Relaxed surfaces of Ba2Sb3 (P21/c)

Miller indices refer to the conventional cell with roughly a = 7.0 Å, b = 13.7 Å, c = 16.1 Å, beta = 90.3°. A slab's termination, or an adsorbate's site, needn't be the most stable one. Unless it was free, the lattice is the bulk crystal's, which may come from another functional.

A (021) slab (32 Ba and 48 Sb atoms), relaxed in r2SCAN+rVV10:
80
Lattice="6.9689 0 0 0.1396 34.5174 0 0 0 27.474" pbc="T T F"
Sb 0.111 2.78 8.109
Sb 3.377 11.404 8.12
Sb 0.171 20.027 8.131
Sb 3.452 28.652 8.112
Ba 1.897 5.76 9.107
Ba 1.596 14.382 9.116
Ba 1.964 23.01 9.114
Ba 1.67 31.642 9.099
Sb 6.858 0.202 9.305
Sb 3.572 8.825 9.317
Sb 6.92 17.453 9.332
Sb 3.649 26.073 9.312
Sb 5.442 4.76 9.391
Sb 5.018 13.382 9.405
Sb 5.503 22.01 9.414
Sb 5.091 30.636 9.396
Ba 3.54 1.788 9.517
Ba 6.901 10.409 9.514
Ba 3.604 19.036 9.537
Ba 6.975 27.663 9.51
Sb 1.844 8.21 11.6
Sb 1.674 16.825 11.614
Sb 1.92 25.461 11.597
Sb 1.747 34.089 11.591
Ba 0.068 2.752 11.781
Ba 3.413 11.376 11.793
Ba 0.144 20.006 11.802
Ba 3.474 28.632 11.781
Ba 5.286 7.201 12.181
Ba 5.19 15.83 12.196
Ba 5.363 24.459 12.188
Ba 5.259 33.092 12.174
Sb 3.029 4.445 12.276
Sb 0.456 13.065 12.286
Sb 3.12 21.687 12.28
Sb 0.505 30.313 12.258
Sb 4.096 1.974 13.351
Sb 6.352 10.597 13.36
Sb 4.182 19.226 13.383
Sb 6.404 27.856 13.358
Sb 0.617 5.281 14.114
Sb 2.873 13.904 14.123
Sb 0.705 22.539 14.116
Sb 2.927 31.169 14.091
Sb 6.513 2.813 15.188
Sb 3.94 11.433 15.198
Sb 6.603 20.082 15.216
Sb 3.988 28.708 15.194
Ba 1.778 0.048 15.278
Ba 1.683 8.677 15.293
Ba 1.849 17.303 15.3
Ba 1.745 25.937 15.286
Ba 3.556 4.502 15.681
Ba 6.9 13.126 15.693
Ba 3.634 21.763 15.693
Ba 6.964 30.389 15.672
Sb 5.125 7.667 15.874
Sb 5.362 16.306 15.883
Sb 5.188 24.934 15.877
Sb 5.435 33.571 15.86
Ba 3.504 31.359 17.937
Ba 0.068 5.469 17.96
Ba 3.429 14.089 17.957
Ba 0.134 22.732 17.964
Sb 1.951 2.496 18.069
Sb 1.527 11.118 18.083
Sb 2.017 19.759 18.078
Sb 1.605 28.386 18.06
Sb 0.189 32.942 18.142
Sb 3.397 7.053 18.157
Sb 0.11 15.676 18.169
Sb 3.46 24.322 18.162
Ba 5.373 1.496 18.358
Ba 5.071 10.117 18.367
Ba 5.438 18.754 18.375
Ba 5.145 27.385 18.36
Sb 6.937 30.368 19.343
Sb 3.592 4.474 19.354
Sb 6.858 13.098 19.365
Sb 3.656 21.743 19.362

A (001) slab (16 Ba and 24 Sb atoms), relaxed in r2SCAN+rVV10 with the first 15 atoms held:
40
Lattice="6.9689 0 0 0 13.5162 0 0 0 30.4446" pbc="T T F"
Ba 0.115 3.686 12.965
Ba 3.245 13.184 13.06
Ba 3.619 6.425 13.23
Ba 6.749 10.444 13.325
Sb 6.906 7.035 14.442
Sb 4.046 2.778 14.492
Sb 6.196 0.654 14.604
Sb 3.471 9.86 14.586
Sb 1.619 5.187 15.84
Sb 1.746 11.711 15.983
Ba 1.683 1.704 16.991
Ba 5.172 5.096 16.992
Ba 1.657 8.42 17.238
Ba 5.147 11.813 17.24
Sb 5.083 1.806 18.248
Sb 1.947 8.769 8.488
Sb 2.115 1.978 8.844
Ba 5.535 1.808 9.07
Ba 1.859 5.384 9.127
Ba 5.36 8.628 9.276
Ba 1.788 12.034 9.3
Sb 5.21 5.071 10.344
Sb 5.288 12.009 10.377
Sb 3.323 3.123 11.391
Sb 2.666 9.39 11.442
Sb 0.561 7.357 11.681
Sb 6.954 0.285 11.858
Sb 5.157 8.377 18.424
Sb 0.62 12.927 19.643
Sb 3.357 3.664 19.651
Sb 2.68 10.834 19.715
Sb 6.816 6.539 19.858
Ba 0.101 3.12 20.972
Ba 3.148 7.158 21.078
Ba 3.667 0.32 21.466
Ba 6.509 9.961 21.488
Sb 0.117 13.407 22.329
Sb 3.959 3.977 22.377
Sb 3.077 10.423 22.427
Sb 6.088 6.087 22.543

A (011) slab (32 Ba and 48 Sb atoms), relaxed in r2SCAN+rVV10:
80
Lattice="6.9689 0 0 0.0698 20.8537 0 0 0 37.2166" pbc="T T F"
Sb 2.947 4.883 7.868
Ba 6.903 3.262 8.263
Sb 1.748 0.312 9.05
Sb 3.493 2.62 9.446
Sb 0.828 6.418 9.365
Ba 1.762 9.865 9.816
Ba 5.275 20.374 9.851
Sb 0.612 17.625 10.297
Sb 5.177 9.11 10.491
Ba 3.59 15.94 10.798
Ba 3.778 5.916 11.132
Sb 1.836 13.041 11.352
Sb 0.105 4.668 11.493
Sb 7.018 15.284 11.798
Sb 2.671 19.084 11.941
Ba 5.332 12.185 12.162
Ba 1.705 1.618 12.31
Sb 3.482 9.257 12.818
Sb 5.221 0.718 13.114
Ba 0.186 7.873 13.187
Sb 1.749 4.771 13.842
Ba 6.792 18.345 13.791
Sb 3.446 17.155 14.102
Ba 5.276 3.883 14.628
Ba 1.75 14.106 14.746
Sb 4.101 7.274 14.822
Sb 6.983 10.929 15.033
Sb 6.914 0.787 15.401
Sb 5.296 13.185 15.515
Ba 3.301 20.375 15.729
Ba 3.295 10.399 16.274
Sb 6.241 8.588 16.525
Sb 1.814 17.183 16.475
Ba 1.728 6.086 17.239
Sb 3.399 2.787 17.422
Ba 5.204 16.305 17.376
Sb 6.246 19.823 17.497
Sb 5.123 5.05 17.941
Sb 2.857 13.719 18.188
Ba 6.787 11.986 18.521
Ba 0.112 2.202 18.696
Sb 4.042 0.469 19.028
Sb 1.777 9.138 19.275
Sb 0.723 15.218 19.719
Sb 3.5 11.401 19.795
Ba 1.765 18.737 19.841
Ba 5.171 8.102 19.978
Sb 0.658 5.6 20.692
Sb 5.155 17.858 20.741
Ba 3.604 3.789 20.943
Ba 3.667 14.666 21.488
Sb 1.603 1.003 21.702
Sb 6.954 13.4 21.816
Sb 6.885 3.259 22.183
Sb 2.798 6.914 22.395
Ba 5.149 0.081 22.471
Ba 1.623 10.304 22.589
Sb 3.522 17.886 23.114
Sb 5.15 9.417 23.375
Ba 0.177 16.696 23.426
Ba 6.713 6.315 24.029
Sb 1.678 13.469 24.102
Sb 3.417 4.931 24.399
Ba 5.194 12.569 24.906
Ba 1.567 2.003 25.055
Sb 4.297 15.958 25.276
Sb 6.92 19.758 25.418
Sb 6.794 9.52 25.724
Sb 5.063 1.147 25.865
Ba 3.121 8.272 26.085
Ba 3.379 19.102 26.419
Sb 1.722 5.078 26.725
Sb 6.357 17.417 26.919
Ba 5.137 4.323 27.4
Ba 1.694 14.668 27.365
Sb 3.406 11.568 27.77
Sb 6.071 7.77 27.851
Sb 5.151 13.876 28.166
Ba 6.965 10.925 28.953
Sb 3.952 9.305 29.348

A (010) slab (16 Ba and 24 Sb atoms), relaxed in r2SCAN+rVV10:
40
Lattice="6.9689 0 0 0.0698 15.8805 0 0 0 30.6241" pbc="T T F"
Sb 0.137 10.255 8.157
Sb 0.116 13.072 8.222
Ba 3.663 11.663 8.796
Sb 1.779 8.921 10.071
Sb 5.463 14.533 10.216
Ba 1.986 15.594 10.164
Ba 5.313 7.898 10.257
Sb 3.835 2.41 11.523
Sb 3.392 5.252 11.644
Ba 0.399 11.78 11.607
Sb 3.675 13.151 12.126
Ba 0.109 3.837 12.527
Sb 4.292 10.376 12.54
Sb 2.106 0.969 13.324
Sb 5.145 6.617 13.523
Ba 1.814 7.946 13.602
Ba 5.52 15.804 13.695
Sb 6.473 10.395 14.673
Sb 0.491 13.084 14.741
Ba 3.407 3.784 15.04
Ba 3.632 12.096 15.585
Sb 6.547 2.797 15.883
Sb 0.566 5.485 15.951
Ba 1.518 0.076 16.929
Ba 5.224 7.934 17.022
Sb 1.894 9.264 17.101
Sb 4.933 14.912 17.3
Sb 2.746 5.505 18.084
Ba 6.93 12.043 18.097
Sb 3.364 2.73 18.498
Ba 6.639 4.101 19.017
Sb 3.647 10.628 18.981
Sb 3.204 13.471 19.101
Sb 1.576 1.347 20.408
Ba 1.726 7.982 20.367
Ba 5.052 0.287 20.46
Sb 5.259 6.96 20.553
Ba 3.375 4.218 21.828
Sb 6.923 2.808 22.402
Sb 6.901 5.626 22.467

A (012) slab (32 Ba and 48 Sb atoms), relaxed in r2SCAN+rVV10 with the first 42 atoms held:
80
Lattice="6.9689 0 0 0.0698 31.3518 0 0 0 31.3465" pbc="T T F"
Sb 1.781 15.59 12.188
Sb 5.118 11.328 12.312
Ba 3.654 21.541 12.492
Sb 3.393 9.026 12.579
Sb 3.428 25.179 12.86
Ba 5.182 14.865 13.22
Sb 6.941 20.401 13.229
Ba 1.727 30.505 13.198
Ba 0.15 24.037 13.651
Sb 1.746 2.627 13.782
Sb 6.196 5.446 13.84
Ba 0.115 8.89 13.962
Sb 5.28 29.844 14.145
Sb 6.962 27.543 14.415
Sb 0.668 12.751 14.746
Sb 4.046 7.334 14.819
Ba 5.147 2.078 14.918
Ba 1.692 17.791 14.938
Sb 1.654 21.287 15.37
Sb 4.081 24.046 15.427
Ba 3.619 11.118 15.578
Ba 3.28 27.454 15.768
Sb 2.818 14.526 15.919
Sb 5.245 17.285 15.977
Ba 1.683 5.142 16.429
Ba 5.207 20.781 16.409
Sb 2.853 31.238 16.528
Sb 6.231 25.821 16.6
Sb 6.906 11.029 16.932
Sb 1.619 8.728 17.201
Ba 6.784 29.682 17.384
Sb 0.633 1.774 17.507
Sb 5.083 4.593 17.564
Ba 6.749 14.535 17.695
Ba 5.172 8.067 18.149
Sb 6.927 18.17 18.118
Ba 1.718 23.707 18.126
Sb 3.471 13.393 18.487
Sb 3.506 29.546 18.767
Ba 3.245 17.031 18.855
Sb 1.781 27.244 19.034
Sb 5.118 22.982 19.158
Sb 0.864 1.167 7.93
Ba 3.808 30.934 8.844
Sb 2.943 2.934 9.162
Sb 2.898 19.564 9.691
Ba 1.749 24.829 9.828
Sb 0.265 30.687 9.954
Sb 1.948 28.341 10.316
Ba 6.887 18.092 10.554
Sb 0.72 21.438 10.647
Sb 5.151 24.297 10.732
Ba 6.78 2.936 10.797
Sb 6.748 6.42 11.294
Ba 5.391 27.79 11.294
Ba 1.777 12.078 11.549
Sb 3.511 1.775 11.663
Ba 3.198 5.514 11.827
Sb 3.517 17.886 11.864
Ba 3.571 1.816 19.362
Sb 3.387 20.684 19.474
Sb 3.431 5.432 19.756
Ba 5.161 26.502 19.924
Ba 1.553 10.806 20.037
Sb 6.841 0.626 20.123
Ba 0.125 4.367 20.525
Sb 1.758 14.29 20.62
Sb 6.182 17.136 20.698
Ba 6.985 20.479 20.785
Sb 5 10.256 21.008
Sb 6.771 7.979 21.36
Ba 5.166 13.757 21.51
Sb 4.005 19.013 21.654
Ba 1.699 29.457 21.759
Sb 5.174 29.338 21.93
Sb 1.525 1.605 22.252
Sb 4.076 4.371 22.327
Ba 3.217 7.672 22.54
Ba 5.118 1.138 23.195
Sb 6.203 6.178 23.432
